Relaxed structures from a DFT study of an N dangling bond (backed by three Ga) near the interface of Al2O3 on Al0.25Ga0.75N(0001)

They can include metastable forms and reference structures, such as a clean host or a free molecule. Learned potentials proposed many of the starting structures, and made any amorphous part.

A periodic cell (Al71Ga56H3N75O79, net moment 1 μB), relaxed in HSE06:
284
Lattice="11.4785 0 0 -0.4415 11.47 0 -0.3357 -0.4538 23.5157" pbc="T T T"
N 3.491 0.885 0.015
N 5.57 3.18 0.048
N 2.527 4.002 0.118
N 10.943 4.801 0.117
N 7.836 5.497 0.075
N 0.799 10.089 0.066
N 8.715 2.401 0.156
N 4.705 6.293 0.209
N 6.914 8.594 0.19
N 6.533 0.164 0.323
N 1.73 7.08 0.285
N 10.035 7.847 0.329
N 3.941 9.331 0.256
N 9.108 10.921 0.329
N 0.354 1.688 0.407
Al 5.173 1.459 0.729
Ga 2.205 2.186 0.723
Ga 7.339 3.721 0.69
Ga 10.451 3.027 0.754
Ga 4.317 4.468 0.769
Ga 1.216 5.252 0.806
Ga 9.563 6.006 0.81
Ga 6.532 6.766 0.783
Ga 2.561 10.626 0.762
Ga 10.946 11.313 0.816
Al 8.28 0.72 0.885
Al 3.481 7.575 0.85
Ga 0.351 8.349 0.855
Ga 8.658 9.093 0.9
Al 5.658 9.837 0.864
N 5.165 1.393 2.675
N 2.155 2.172 2.711
N 10.502 2.976 2.717
N 7.389 3.727 2.691
N 4.308 4.492 2.73
N 6.515 6.799 2.739
N 3.391 7.561 2.738
N 2.544 10.669 2.724
N 8.235 0.683 2.764
N 1.232 5.302 2.76
N 9.604 6.016 2.766
N 0.387 8.306 2.796
N 8.716 9.09 2.818
N 5.653 9.891 2.751
N 10.939 11.361 2.766
Al 6.496 0.183 3.34
Al 3.439 0.929 3.341
Ga 0.358 1.697 3.348
Ga 5.63 3.194 3.321
Ga 2.544 3.98 3.349
Ga 3.861 9.367 3.349
Ga 8.723 2.476 3.358
Ga 10.943 4.752 3.385
Ga 7.824 5.503 3.359
Ga 4.746 6.284 3.354
Al 1.676 7.044 3.377
Ga 10.061 7.808 3.384
Ga 6.945 8.578 3.407
Ga 0.805 10.112 3.404
Ga 9.152 10.887 3.399
N 6.517 0.179 5.242
N 3.401 0.896 5.258
N 0.308 1.722 5.31
N 8.777 2.476 5.317
N 5.639 3.214 5.28
N 2.539 3.977 5.301
N 10.923 4.708 5.344
N 7.806 5.544 5.313
N 4.79 6.314 5.312
N 1.661 7.035 5.276
N 10.031 7.838 5.336
N 3.835 9.387 5.301
N 0.822 10.126 5.348
N 6.984 8.562 5.358
N 9.167 10.838 5.351
Ga 8.281 0.68 5.927
Ga 5.172 1.429 5.901
Ga 2.092 2.192 5.944
Al 10.5 2.957 5.945
Ga 7.41 3.734 5.918
Ga 4.316 4.506 5.892
Ga 9.6 6.026 5.923
Al 6.526 6.806 5.91
Ga 3.425 7.582 5.916
Ga 0.343 8.326 5.938
Al 8.73 9.085 5.933
Ga 5.628 9.868 5.914
Al 2.548 10.631 5.926
Ga 11.385 -0.08 5.961
Ga 1.219 5.254 5.952
N 4.269 4.496 7.833
N 6.532 6.807 7.799
N 8.752 9.099 7.829
N 2.566 10.608 7.827
N -0.059 -0.05 7.92
N 8.283 0.706 7.886
N 5.158 1.446 7.853
N 2.057 2.228 7.923
N 10.498 2.905 7.857
N 7.436 3.701 7.871
N 1.25 5.227 7.928
N 9.617 6.012 7.864
N 3.431 7.623 7.869
N 0.347 8.316 7.887
N 5.584 9.877 7.862
Ga 5.625 3.236 8.439
Ga 4.757 6.299 8.414
Ga 6.96 8.619 8.438
Ga 6.499 0.193 8.502
Ga 3.394 0.922 8.509
Al 0.329 1.69 8.542
Al 8.748 2.45 8.459
Al 2.571 3.97 8.479
Ga 10.906 4.719 8.504
Ga 7.84 5.524 8.468
Ga 1.678 7.054 8.507
Ga 10.057 7.794 8.505
Al 3.856 9.379 8.468
Ga 0.808 10.095 8.536
Ga 9.194 10.887 8.5
N 8.777 2.472 10.342
N 4.769 6.279 10.334
N 5.603 3.271 10.375
N 2.652 3.981 10.39
N 7.811 5.538 10.416
N 6.939 8.7 10.373
N 3.854 9.415 10.365
N 9.216 10.885 10.447
N 6.461 0.207 10.463
N 3.367 0.893 10.479
N 0.304 1.683 10.494
N 10.875 4.7 10.475
N 1.694 7.029 10.481
N 10.062 7.76 10.453
N 0.851 10.044 10.501
Ga 7.404 3.717 10.916
Ga 1.234 5.201 10.89
Ga 5.123 1.514 11.026
Al 10.458 2.934 11.041
Al 4.384 4.562 10.986
Ga 6.504 6.868 10.959
Ga 3.496 7.598 10.97
Ga 8.748 9.108 11
Al 5.594 9.909 10.987
Ga 8.282 0.69 11.055
Ga 2.084 2.231 11.065
Ga 0.34 8.256 11.144
Al 2.554 10.602 11.109
Ga -0.058 -0.183 11.182
Ga 9.538 6.011 11.171
H 8.321 0.719 12.594
O 7.336 3.365 12.748
O 1.156 4.99 12.719
O 6.607 7.351 12.723
O 5.334 9.909 12.727
O 4.74 2.02 12.845
O 4.739 4.761 12.751
O 3.884 7.481 12.771
O 9.076 8.959 12.821
O 10.406 2.977 12.867
O 2.593 10.786 12.906
O 1.879 2.428 12.989
O 9.007 6.113 13.006
O 0.239 7.873 13.047
O -0.237 10.727 12.989
Al 5.693 3.381 13.627
Al 8.165 7.648 13.557
Al 8.758 2.848 13.748
Al 0.513 3.562 13.666
Al 5.329 8.295 13.692
Al 4 6.041 13.795
Al 0.839 6.37 13.785
Al 4.167 10.736 13.834
Al 10.582 9.193 13.944
Al 3.328 2.158 13.983
Al 1.144 11.15 14.189
O 8.699 1.278 14.622
O -0.363 5.354 14.596
O 2.415 6.168 14.645
O 5.553 0.399 14.816
O 4.156 3.523 14.845
Al 9.335 5.705 14.795
O 6.974 8.562 14.752
O 5.111 6.781 14.911
O 4.251 9.307 14.865
O 3.111 0.681 14.99
O 9.027 3.955 15.048
O 9.598 7.601 14.988
O 0.45 0.796 15.068
O 6.699 2.909 15.082
O 0.751 9.644 15.122
O 9.487 10.195 15.114
Al 10.176 0.446 15.26
Al 7.054 1.082 15.434
O 0.845 3.351 15.399
O 7.526 5.851 15.533
Al 8.018 9.54 15.836
Al 6.517 7.24 16.005
Al 7.506 4.137 16.18
Al -0.115 4.741 16.328
Al 4.525 0.75 16.354
Al 2.363 6.346 16.416
O 7.282 11.008 16.404
Al 0.556 1.931 16.558
Al 4.357 3.855 16.587
Al 4.034 9.027 16.554
O 2.52 8.098 16.727
O 10.317 1.289 16.778
O 9.751 5.689 16.816
Al 0.991 9.103 16.771
O 0.746 6.142 16.863
Al 9.647 7.47 16.909
O 6.162 1.33 17.034
O 7.99 8.173 16.977
O 3.824 2.26 17.134
O 5.934 4.412 17.23
O 5.314 7.945 17.222
O 3.272 5.109 17.287
O 10.808 8.775 17.3
O 3.957 10.657 17.298
O -0.199 3.414 17.554
O 8.495 3.704 17.666
Al 7.173 0.28 17.928
O 1.516 1.327 18
Al 9.615 2.386 17.952
O 1.563 9.801 18.359
O 8.494 1.102 18.646
Al 9.079 5.245 18.557
Al 3.261 2.232 18.809
O 9.723 7.111 18.859
Al 5.064 7.585 18.944
Al 5.886 4.546 19.049
Al 10.281 9.215 18.972
Al 1.522 -0.088 19.101
O 5.904 10.704 19.087
O 2.105 3.591 19.216
Al 2.924 5.22 19.244
O 8.684 10.016 19.222
Al 4.085 10.568 19.213
O -0.634 10.928 19.182
Al 0.274 3.368 19.339
O 4.646 5.921 19.3
O 3.737 8.731 19.264
O 1.679 6.562 19.357
O 3.4 0.524 19.47
O 10.553 2.068 19.482
O 4.783 3.196 19.531
O 10.637 4.844 19.498
Al 1.939 8.366 19.527
Al 9.847 0.398 19.573
O 7.524 5.118 19.576
Al -0.19 6.574 19.694
Al 7.108 9.604 19.73
O 6.484 8.016 19.813
O 0.112 8.429 19.956
O 1.591 -0.36 21.011
O 6.705 2.007 21.229
O 0.542 3.544 21.216
O 3.041 5.038 21.174
O 3.979 10.526 21.191
O 9.27 0.527 21.29
O 2.041 8.58 21.348
O 3.399 2.2 21.429
Al 5.215 2.857 21.415
O 5.783 4.68 21.428
Al 3.177 0.372 21.544
O 8.924 3.767 21.481
Al 7.58 5.043 21.514
O 10.802 6.288 21.458
O 7.23 9.671 21.501
O 8.007 6.841 21.611
O 4.813 7.556 21.603
O 10.017 9.196 21.629
Al 0.469 9.518 21.628
Al 2.232 3.554 21.747
Al 10.583 4.465 21.712
Al 8.323 2.038 21.774
Al 6.614 7.991 21.759
Al 4.46 5.811 21.856
Al 3.661 8.92 21.904
Al 9.617 7.46 22.017
Al 8.742 10.396 22.024
H 6.226 -0.311 22.815
H 1.365 6.651 22.782

A periodic cell (Al71Ga56H3N75O79, charge -1), relaxed in HSE06:
284
Lattice="11.4785 0 0 -0.4415 11.47 0 -0.3357 -0.4538 23.5157" pbc="T T T"
N 3.489 0.884 0.02
N 5.571 3.182 0.05
N 2.526 4.002 0.132
N 10.946 4.795 0.143
N 7.837 5.496 0.08
N 0.8 10.087 0.073
N 0.349 1.682 0.248
N 8.714 2.4 0.168
N 4.704 6.29 0.218
N 6.914 8.594 0.198
N 6.527 0.166 0.335
N 1.727 7.082 0.299
N 10.033 7.843 0.337
N 3.942 9.328 0.264
N 9.107 10.922 0.344
Al 5.157 1.461 0.734
Ga 2.097 2.157 0.694
Ga 10.529 2.944 0.734
Ga 7.35 3.713 0.695
Ga 4.305 4.457 0.776
Ga 1.217 5.249 0.819
Ga 9.569 5.993 0.82
Ga 6.534 6.764 0.788
Ga 2.554 10.632 0.763
Ga 10.97 11.416 0.786
Al 8.282 0.722 0.89
Al 3.478 7.575 0.857
Ga 0.348 8.364 0.861
Ga 8.667 9.104 0.906
Al 5.658 9.838 0.869
N 5.166 1.394 2.684
N 2.164 2.176 2.726
N 10.493 2.983 2.733
N 7.385 3.728 2.7
N 4.309 4.494 2.739
N 6.514 6.8 2.746
N 3.391 7.561 2.746
N 2.545 10.669 2.731
N 8.233 0.683 2.773
N 1.233 5.302 2.775
N 9.601 6.018 2.777
N 0.386 8.304 2.806
N 8.713 9.088 2.826
N 5.652 9.891 2.758
N 10.936 11.352 2.774
Al 6.496 0.186 3.34
Al 3.433 0.936 3.339
Ga 0.359 1.698 3.31
Ga 5.629 3.194 3.322
Ga 2.541 3.968 3.347
Ga 3.857 9.37 3.349
Ga 8.731 2.48 3.354
Ga 10.938 4.742 3.382
Ga 7.823 5.502 3.36
Ga 4.745 6.283 3.355
Al 1.673 7.043 3.379
Ga 10.061 7.809 3.384
Ga 6.946 8.579 3.408
Ga 0.796 10.119 3.398
Ga 9.162 10.89 3.392
N 6.515 0.178 5.247
N 3.403 0.894 5.265
N 0.307 1.721 5.308
N 8.773 2.476 5.325
N 5.638 3.214 5.287
N 2.54 3.98 5.31
N 7.805 5.544 5.32
N 4.79 6.315 5.318
N 1.661 7.036 5.283
N 10.029 7.839 5.342
N 3.836 9.386 5.306
N 10.922 4.711 5.353
N 6.982 8.562 5.364
N 0.823 10.124 5.354
N 9.164 10.838 5.356
Ga 11.386 -0.076 5.949
Ga 8.281 0.68 5.922
Ga 5.17 1.428 5.9
Ga 2.086 2.19 5.932
Al 10.502 2.955 5.936
Ga 7.409 3.732 5.917
Ga 4.314 4.506 5.891
Ga 1.218 5.253 5.949
Ga 9.6 6.026 5.921
Al 6.525 6.806 5.911
Ga 3.425 7.582 5.915
Ga 0.343 8.329 5.935
Al 8.73 9.086 5.931
Ga 5.627 9.869 5.912
Al 2.547 10.631 5.924
N 4.269 4.496 7.837
N 6.531 6.808 7.803
N 8.75 9.098 7.832
N 2.566 10.607 7.829
N -0.059 -0.051 7.919
N 8.281 0.705 7.888
N 5.158 1.446 7.857
N 2.056 2.227 7.923
N 10.497 2.905 7.858
N 7.434 3.702 7.875
N 1.249 5.227 7.932
N 9.615 6.012 7.867
N 3.431 7.623 7.872
N 0.346 8.315 7.889
N 5.583 9.877 7.865
Ga 5.625 3.235 8.437
Ga 4.756 6.298 8.413
Ga 6.959 8.619 8.437
Ga 6.499 0.193 8.5
Ga 3.392 0.923 8.505
Al 0.329 1.689 8.535
Al 8.748 2.45 8.454
Al 2.57 3.969 8.474
Ga 10.905 4.717 8.499
Ga 7.839 5.523 8.466
Ga 1.677 7.053 8.505
Ga 10.056 7.793 8.503
Al 3.855 9.379 8.467
Ga 0.806 10.096 8.53
Ga 9.194 10.887 8.494
N 8.776 2.472 10.341
N 4.769 6.279 10.336
N 5.602 3.27 10.376
N 2.652 3.98 10.389
N 7.809 5.537 10.418
N 6.937 8.7 10.374
N 3.854 9.415 10.366
N 9.215 10.883 10.445
N 6.461 0.207 10.465
N 3.366 0.891 10.479
N 0.303 1.681 10.493
N 10.874 4.699 10.475
N 1.694 7.029 10.482
N 10.061 7.759 10.453
N 0.85 10.043 10.5
Ga 7.403 3.716 10.914
Ga 1.234 5.2 10.885
Ga 5.122 1.513 11.024
Al 10.458 2.932 11.038
Al 4.383 4.561 10.984
Ga 6.503 6.868 10.958
Ga 3.496 7.598 10.968
Ga 8.747 9.107 10.998
Al 5.593 9.91 10.988
Ga 8.283 0.69 11.051
Ga 2.084 2.23 11.062
Ga 0.34 8.255 11.143
Al 2.553 10.601 11.107
Ga -0.059 -0.185 11.179
Ga 9.538 6.01 11.17
H 8.324 0.719 12.591
O 7.333 3.362 12.746
O 1.159 4.989 12.715
O 6.606 7.351 12.722
O 5.33 9.913 12.729
O 4.738 2.018 12.845
O 4.739 4.759 12.751
O 3.886 7.484 12.77
O 9.074 8.957 12.819
O 10.406 2.974 12.865
O 2.59 10.78 12.903
O 1.88 2.428 12.986
O 9.006 6.111 13.006
O 0.239 7.868 13.045
O -0.239 10.721 12.985
Al 5.691 3.377 13.628
Al 8.165 7.645 13.557
Al 8.756 2.846 13.745
Al 0.512 3.564 13.664
Al 5.33 8.3 13.694
Al 4.003 6.044 13.792
Al 0.84 6.367 13.784
Al 4.161 10.741 13.84
Al 10.58 9.187 13.947
Al 3.326 2.157 13.984
Al 1.141 11.144 14.185
O 8.698 1.275 14.617
O -0.363 5.342 14.585
O 2.419 6.167 14.638
O 6.974 8.564 14.749
O 5.556 0.401 14.818
O 4.158 3.519 14.845
Al 9.336 5.704 14.799
O 5.112 6.784 14.909
O 4.253 9.309 14.869
O 3.116 0.672 14.983
O 9.023 3.954 15.042
O 9.602 7.604 14.982
O 0.452 0.795 15.059
O 6.699 2.906 15.082
O 0.748 9.64 15.118
O 9.485 10.196 15.11
Al 10.178 0.447 15.255
Al 7.057 1.08 15.438
O 0.856 3.348 15.393
O 7.523 5.85 15.527
Al 8.019 9.539 15.837
Al 6.518 7.241 16.007
Al 7.505 4.137 16.181
Al -0.109 4.741 16.324
Al 4.53 0.749 16.362
Al 2.368 6.349 16.411
O 7.281 11.005 16.402
Al 0.561 1.928 16.557
Al 4.358 3.855 16.59
Al 4.036 9.029 16.561
O 2.523 8.1 16.716
O 10.319 1.294 16.766
O 9.752 5.691 16.799
O 0.745 6.155 16.836
Al 0.99 9.099 16.77
Al 9.65 7.47 16.914
O 6.168 1.327 17.037
O 7.989 8.165 16.968
O 3.829 2.259 17.134
O 5.936 4.411 17.231
O 5.315 7.944 17.222
O 3.274 5.112 17.276
O 10.804 8.781 17.296
O 3.964 10.658 17.3
O -0.191 3.411 17.543
O 8.5 3.706 17.658
Al 7.18 0.276 17.932
Al 9.625 2.389 17.948
O 1.519 1.309 17.982
O 1.56 9.794 18.353
O 8.504 1.105 18.632
Al 9.079 5.247 18.553
Al 3.272 2.234 18.818
O 9.716 7.114 18.845
Al 5.063 7.588 18.949
Al 10.281 9.221 18.975
Al 1.528 -0.092 19.101
Al 5.887 4.548 19.059
O 5.909 10.707 19.094
O 2.106 3.59 19.193
O 8.68 10.014 19.199
Al 4.088 10.571 19.228
O -0.635 10.932 19.184
Al 0.274 3.388 19.342
Al 2.925 5.216 19.254
O 4.645 5.922 19.291
O 3.734 8.733 19.256
O 1.679 6.559 19.35
O 3.408 0.526 19.459
O 10.561 2.076 19.477
O 4.783 3.199 19.531
O 10.642 4.859 19.452
Al 1.934 8.365 19.534
Al 9.85 0.407 19.579
O 7.527 5.118 19.572
Al -0.198 6.572 19.696
Al 7.115 9.608 19.743
O 6.483 8.023 19.816
O 0.109 8.421 19.95
O 1.609 -0.381 20.991
O 6.714 2.031 21.228
O 0.55 3.592 21.199
O 3.048 5.029 21.174
O 3.977 10.523 21.192
O 9.237 0.52 21.272
O 3.394 2.201 21.424
Al 5.215 2.861 21.433
O 5.785 4.688 21.424
O 2.04 8.57 21.351
O 8.935 3.773 21.485
Al 7.586 5.042 21.524
O 10.786 6.279 21.453
O 7.245 9.666 21.508
Al 3.168 0.372 21.569
O 8.005 6.842 21.612
O 4.811 7.555 21.604
O 10.018 9.198 21.627
Al 0.471 9.526 21.65
Al 8.33 2.039 21.795
Al 2.226 3.551 21.773
Al 10.588 4.459 21.765
Al 6.615 7.992 21.77
Al 4.458 5.811 21.87
Al 3.657 8.919 21.915
Al 9.616 7.461 22.027
Al 8.752 10.407 22.045
H 6.223 -0.308 22.827
H 1.362 6.652 22.796

A periodic cell (Al71Ga56H3N75O79, charge +1), relaxed in HSE06:
284
Lattice="11.4785 0 0 -0.4415 11.47 0 -0.3357 -0.4538 23.5157" pbc="T T T"
N 3.483 0.887 0.023
N 5.569 3.18 0.056
N 2.525 4.004 0.117
N 10.942 4.804 0.111
N 7.835 5.498 0.076
N 0.796 10.1 0.073
N 8.714 2.402 0.158
N 4.704 6.294 0.205
N 6.913 8.596 0.19
N 6.53 0.165 0.319
N 1.728 7.087 0.279
N 10.034 7.85 0.327
N 3.939 9.334 0.253
N 9.111 10.925 0.332
N 0.349 1.703 0.499
Al 5.174 1.461 0.729
Ga 2.211 2.194 0.715
Ga 10.443 3.04 0.727
Ga 7.333 3.727 0.684
Ga 4.319 4.472 0.764
Ga 1.217 5.26 0.794
Ga 9.559 6.011 0.802
Ga 6.529 6.767 0.779
Al 3.482 7.577 0.844
Ga 2.563 10.623 0.761
Ga 10.941 11.313 0.821
Al 8.274 0.718 0.88
Ga 0.347 8.35 0.851
Ga 8.655 9.091 0.897
Al 5.657 9.836 0.859
N 5.165 1.392 2.674
N 2.147 2.172 2.728
N 10.514 2.96 2.73
N 7.39 3.725 2.69
N 4.308 4.492 2.727
N 6.516 6.797 2.736
N 3.392 7.56 2.732
N 5.652 9.889 2.747
N 2.544 10.666 2.724
N 8.232 0.678 2.761
N 1.234 5.305 2.752
N 9.605 6.013 2.761
N 0.386 8.304 2.793
N 8.715 9.087 2.815
N 10.937 11.361 2.786
Al 6.49 0.177 3.339
Al 3.45 0.917 3.341
Ga 5.627 3.193 3.318
Ga 2.548 3.995 3.347
Ga 3.865 9.361 3.348
Ga 0.365 1.685 3.372
Ga 8.703 2.466 3.352
Ga 10.951 4.77 3.377
Ga 7.823 5.503 3.356
Ga 4.747 6.286 3.351
Al 1.679 7.048 3.373
Ga 10.061 7.808 3.382
Ga 6.942 8.575 3.404
Ga 0.814 10.1 3.404
Ga 9.138 10.879 3.4
N 6.518 0.177 5.238
N 3.4 0.896 5.255
N 0.31 1.716 5.321
N 8.781 2.474 5.309
N 5.641 3.212 5.276
N 2.54 3.972 5.297
N 10.924 4.702 5.334
N 7.807 5.542 5.309
N 4.79 6.313 5.307
N 1.661 7.032 5.271
N 10.031 7.834 5.331
N 3.836 9.385 5.297
N 0.82 10.123 5.347
N 9.169 10.835 5.349
N 6.984 8.56 5.354
Ga 8.279 0.674 5.926
Ga 5.175 1.428 5.902
Al 10.501 2.956 5.949
Ga 7.408 3.737 5.916
Ga 4.321 4.507 5.891
Ga 9.596 6.026 5.921
Al 6.525 6.805 5.909
Ga 3.426 7.58 5.916
Ga 0.343 8.32 5.939
Al 8.728 9.077 5.932
Ga 5.628 9.865 5.914
Al 2.55 10.627 5.927
Ga 11.385 -0.089 5.971
Ga 2.098 2.189 5.954
Ga 1.222 5.254 5.952
N 5.159 1.444 7.849
N 4.269 4.494 7.828
N 6.534 6.804 7.795
N 8.753 9.097 7.826
N 2.566 10.606 7.825
N -0.058 -0.054 7.922
N 8.286 0.704 7.881
N 2.058 2.226 7.922
N 10.498 2.904 7.855
N 7.438 3.698 7.865
N 1.25 5.223 7.921
N 9.619 6.009 7.859
N 3.432 7.62 7.865
N 0.349 8.313 7.884
N 5.585 9.875 7.859
Ga 5.626 3.233 8.44
Ga 4.758 6.298 8.415
Ga 6.96 8.616 8.44
Ga 6.499 0.19 8.501
Ga 3.396 0.919 8.514
Al 0.33 1.688 8.548
Al 8.749 2.448 8.46
Al 2.573 3.969 8.482
Ga 10.907 4.718 8.509
Ga 7.841 5.522 8.468
Ga 1.681 7.053 8.509
Ga 10.059 7.792 8.507
Al 3.857 9.377 8.469
Ga 0.811 10.092 8.541
Ga 9.194 10.883 8.503
N 8.778 2.469 10.341
N 4.771 6.278 10.332
N 5.605 3.27 10.372
N 2.653 3.98 10.389
N 7.813 5.536 10.414
N 10.063 7.758 10.45
N 6.941 8.698 10.37
N 3.855 9.414 10.363
N 9.216 10.883 10.447
N 6.464 0.207 10.461
N 3.368 0.892 10.479
N 0.305 1.681 10.494
N 10.878 4.698 10.474
N 1.695 7.027 10.477
N 0.852 10.043 10.501
Ga 7.406 3.716 10.918
Ga 1.237 5.2 10.894
Ga 5.124 1.514 11.029
Al 10.46 2.932 11.046
Al 4.386 4.561 10.988
Ga 6.506 6.865 10.961
Ga 3.498 7.597 10.972
Ga 8.749 9.105 11.003
Al 5.595 9.907 10.988
Ga 8.283 0.688 11.055
Ga 2.086 2.231 11.071
Ga 0.342 8.253 11.148
Al 2.555 10.6 11.112
Ga -0.056 -0.184 11.188
Ga 9.54 6.01 11.175
H 8.328 0.71 12.597
O 7.338 3.362 12.747
O 4.743 4.762 12.75
O 1.159 4.992 12.721
O 6.61 7.352 12.722
O 5.334 9.909 12.726
O 4.74 2.023 12.843
O 3.885 7.479 12.771
O 9.079 8.958 12.821
O 10.406 2.98 12.868
O 2.594 10.787 12.905
O 1.878 2.43 12.989
O 9.008 6.111 13.005
O 0.241 7.873 13.045
O -0.236 10.729 12.99
Al 5.694 3.382 13.628
Al 8.167 7.648 13.56
Al 0.511 3.567 13.671
Al 5.331 8.295 13.694
Al 8.758 2.851 13.752
Al 4.001 6.04 13.798
Al 0.842 6.373 13.788
Al 4.167 10.736 13.833
Al 10.584 9.194 13.948
Al 3.328 2.16 13.983
Al 1.145 11.151 14.192
O 8.699 1.276 14.615
O -0.36 5.354 14.597
O 2.417 6.169 14.649
O 5.554 0.4 14.813
O 4.157 3.526 14.843
Al 9.337 5.704 14.794
O 6.976 8.563 14.752
O 5.113 6.782 14.912
O 4.251 9.307 14.864
O 3.111 0.681 14.989
O 9.6 7.599 14.987
O 0.451 0.795 15.074
O 6.703 2.91 15.08
O 9.031 3.955 15.052
O 0.751 9.643 15.121
O 9.487 10.194 15.115
Al 10.176 0.446 15.262
Al 7.055 1.083 15.432
O 0.845 3.351 15.403
O 7.53 5.854 15.532
Al 8.016 9.543 15.838
Al 6.518 7.24 16.006
Al 7.507 4.14 16.18
Al -0.114 4.743 16.33
Al 4.525 0.75 16.35
Al 2.363 6.347 16.419
O 7.283 11.012 16.406
Al 0.553 1.933 16.559
Al 4.355 3.857 16.585
Al 4.035 9.028 16.552
O 2.521 8.099 16.733
O 10.314 1.292 16.779
O 9.753 5.689 16.82
Al 0.993 9.103 16.77
O 0.747 6.142 16.869
Al 9.647 7.47 16.906
O 6.159 1.333 17.032
O 7.993 8.176 16.98
O 3.822 2.261 17.13
O 5.932 4.416 17.226
O 5.313 7.946 17.224
O 3.271 5.109 17.294
O 10.809 8.772 17.301
O 3.956 10.658 17.298
O -0.201 3.418 17.561
O 8.491 3.707 17.67
Al 7.169 0.284 17.927
O 1.516 1.338 18.009
Al 9.61 2.387 17.954
O 1.563 9.804 18.361
Al 9.079 5.246 18.559
O 8.489 1.103 18.652
Al 3.25 2.23 18.799
O 9.724 7.105 18.864
Al 5.063 7.587 18.944
Al 5.884 4.547 19.041
Al 10.282 9.219 18.967
Al 1.52 -0.085 19.101
O 5.903 10.707 19.089
O 2.105 3.591 19.232
Al 2.922 5.224 19.242
O 8.687 10.018 19.237
Al 4.084 10.57 19.208
O -0.635 10.931 19.18
Al 0.275 3.36 19.339
O 4.646 5.923 19.309
O 3.737 8.733 19.276
O 1.677 6.566 19.362
O 3.397 0.527 19.476
O 10.547 2.068 19.485
O 4.783 3.195 19.53
O 10.633 4.837 19.522
Al 1.937 8.369 19.527
Al 9.846 0.398 19.572
O 7.52 5.118 19.578
Al -0.189 6.577 19.694
Al 7.105 9.608 19.731
O 6.483 8.02 19.817
O 0.108 8.435 19.958
O 1.584 -0.352 21.016
O 6.7 1.998 21.24
O 0.538 3.529 21.225
O 3.036 5.042 21.178
O 3.978 10.533 21.198
O 9.276 0.531 21.297
O 3.403 2.201 21.439
Al 5.212 2.859 21.399
O 5.782 4.676 21.435
O 2.034 8.586 21.352
Al 3.176 0.376 21.531
O 8.918 3.767 21.485
Al 7.575 5.045 21.506
O 10.808 6.294 21.463
O 7.229 9.674 21.505
O 8.006 6.841 21.613
O 4.813 7.559 21.608
O 10.021 9.2 21.64
Al 0.464 9.523 21.62
Al 2.232 3.553 21.734
Al 10.579 4.47 21.681
Al 8.322 2.039 21.763
Al 4.459 5.813 21.848
Al 6.613 7.993 21.754
Al 3.659 8.923 21.895
Al 9.617 7.462 22.012
Al 8.742 10.396 22.02
H 6.222 -0.309 22.81
H 1.361 6.657 22.775
